Relaxed structures: Pm-3m BaZrO3(100) on Fm-3m NaBr(100)

1 cell of BaZrO3(100) on 1 of NaBr(100), with [001] along [011]; the film is strained by −0.7% and −0.7% in the plane and +0.6% along its normal. The learned potential PET-MAD placed the film on the substrate, for up to three pairs of terminations. DFT then relaxed up to 6 Å on each side of the interface, with the rest of the substrate held and the rest of the film rigid, and the same atoms of each slab alone.

The interface (5 Ba, 7 Br, 7 Na, 15 O and 5 Zr atoms), relaxed in r2SCAN+rVV10:
39
Lattice="4.165 0 0 0 4.165 0 0 0 53.76" pbc="T T F"
Br 2.084 2.077 7.237
Na 0.003 4.162 7.366
Na 2.091 2.085 10.228
Br 0 4.162 10.265
Na 0 0 13.198
Br 2.083 2.083 13.198
Br 0 0 16.143
Na 2.083 2.083 16.143
Na 0 0 19.088
Br 2.083 2.083 19.088
Na 2.075 2.095 21.957
Br 4.157 0.013 22.087
Br 2.062 2.115 24.88
Na 4.143 0.033 25.687
O 2.06 0.035 27.647
O 4.143 2.118 27.647
Zr 2.06 2.118 27.66
Ba 4.142 0.035 29.671
O 2.06 2.118 29.702
O 2.06 0.036 31.813
Zr 2.06 2.118 31.819
O 4.142 2.118 31.813
Ba 4.143 0.035 33.913
O 2.06 2.118 33.913
O 2.06 0.035 36.022
Zr 2.06 2.118 36.022
O 4.143 2.118 36.022
Ba 4.143 0.035 38.131
O 2.06 2.118 38.131
O 2.06 0.035 40.24
Zr 2.06 2.118 40.24
O 4.143 2.118 40.24
Ba 4.143 0.034 42.317
O 2.061 2.117 42.336
O 2.056 0.032 44.468
Zr 2.06 2.117 44.492
O 4.14 2.111 44.468
Ba 4.149 0.037 46.403
O 2.052 2.112 46.54

The strained slab of Pm-3m BaZrO3(100) alone (5 Ba, 15 O and 5 Zr atoms), relaxed in r2SCAN+rVV10:
25
Lattice="4.165 0 0 0 4.165 0 0 0 32" pbc="T T F"
O 2.064 0.036 6.571
Zr 2.059 2.12 6.602
O 4.145 2.117 6.57
Ba 4.143 0.038 8.524
O 2.062 2.119 8.594
O 2.062 0.038 10.711
Zr 2.059 2.121 10.719
O 4.143 2.118 10.71
Ba 4.143 0.039 12.803
O 2.06 2.122 12.803
O 2.06 0.039 14.912
Zr 2.06 2.122 14.912
O 4.143 2.122 14.912
Ba 4.143 0.039 17.021
O 2.06 2.122 17.021
O 2.06 0.039 19.131
Zr 2.06 2.122 19.131
O 4.143 2.122 19.131
Ba 4.143 0.038 21.207
O 2.061 2.121 21.226
O 2.057 0.036 23.358
Zr 2.061 2.121 23.382
O 4.14 2.114 23.358
Ba 4.149 0.041 25.293
O 2.052 2.116 25.43

The interface (5 Ba, 7 Br, 7 Na, 15 O and 5 Zr atoms), relaxed in r2SCAN+rVV10:
39
Lattice="4.165 0 0 0 4.165 0 0 0 53.76" pbc="T T F"
Br 2.084 2.077 7.163
Na 0.003 4.162 7.292
Na 2.091 2.085 10.154
Br 0 4.162 10.191
Na 0 0 13.124
Br 2.083 2.083 13.124
Br 0 0 16.069
Na 2.083 2.083 16.069
Na 0 0 19.014
Br 2.083 2.083 19.014
Na 2.08 2.081 21.901
Br 4.162 4.163 21.998
Br 2.077 2.079 24.785
Na 4.159 4.161 25.25
O 4.157 4.16 27.734
Ba 2.074 2.077 27.944
Zr 4.156 4.16 29.814
O 4.156 2.078 29.855
O 2.074 4.16 29.855
Ba 2.074 2.077 31.986
O 4.156 4.16 31.955
O 4.156 2.077 34.057
O 2.073 4.16 34.057
Zr 4.156 4.16 34.057
Ba 2.073 2.077 36.166
O 4.156 4.16 36.166
O 4.156 2.077 38.275
O 2.073 4.16 38.275
Zr 4.156 4.16 38.275
Ba 2.073 2.077 40.384
O 4.156 4.16 40.384
O 4.16 2.076 42.475
O 2.075 4.158 42.477
Zr 4.154 4.159 42.468
O 4.159 4.158 44.594
Ba 2.071 2.076 44.664
O 4.161 2.074 46.616
O 2.076 4.155 46.617
Zr 4.153 4.158 46.586

The strained slab of Pm-3m BaZrO3(100) alone (5 Ba, 15 O and 5 Zr atoms), relaxed in r2SCAN+rVV10:
25
Lattice="4.165 0 0 0 4.165 0 0 0 32" pbc="T T F"
O 4.154 4.161 6.57
Ba 2.073 2.08 6.705
O 4.155 2.078 8.648
O 2.072 4.159 8.648
Zr 4.155 4.161 8.62
Ba 2.072 2.08 10.797
O 4.155 4.162 10.771
O 4.155 2.08 12.871
O 2.073 4.162 12.871
Zr 4.155 4.162 12.871
Ba 2.073 2.08 14.98
O 4.155 4.162 14.98
O 4.155 2.08 17.09
O 2.073 4.162 17.09
Zr 4.155 4.162 17.09
Ba 2.073 2.08 19.199
O 4.155 4.162 19.199
O 4.16 2.079 21.29
O 2.074 4.161 21.292
Zr 4.153 4.161 21.283
O 4.158 4.16 23.409
Ba 2.07 2.078 23.478
O 4.16 2.077 25.43
O 2.076 4.158 25.432
Zr 4.152 4.161 25.401
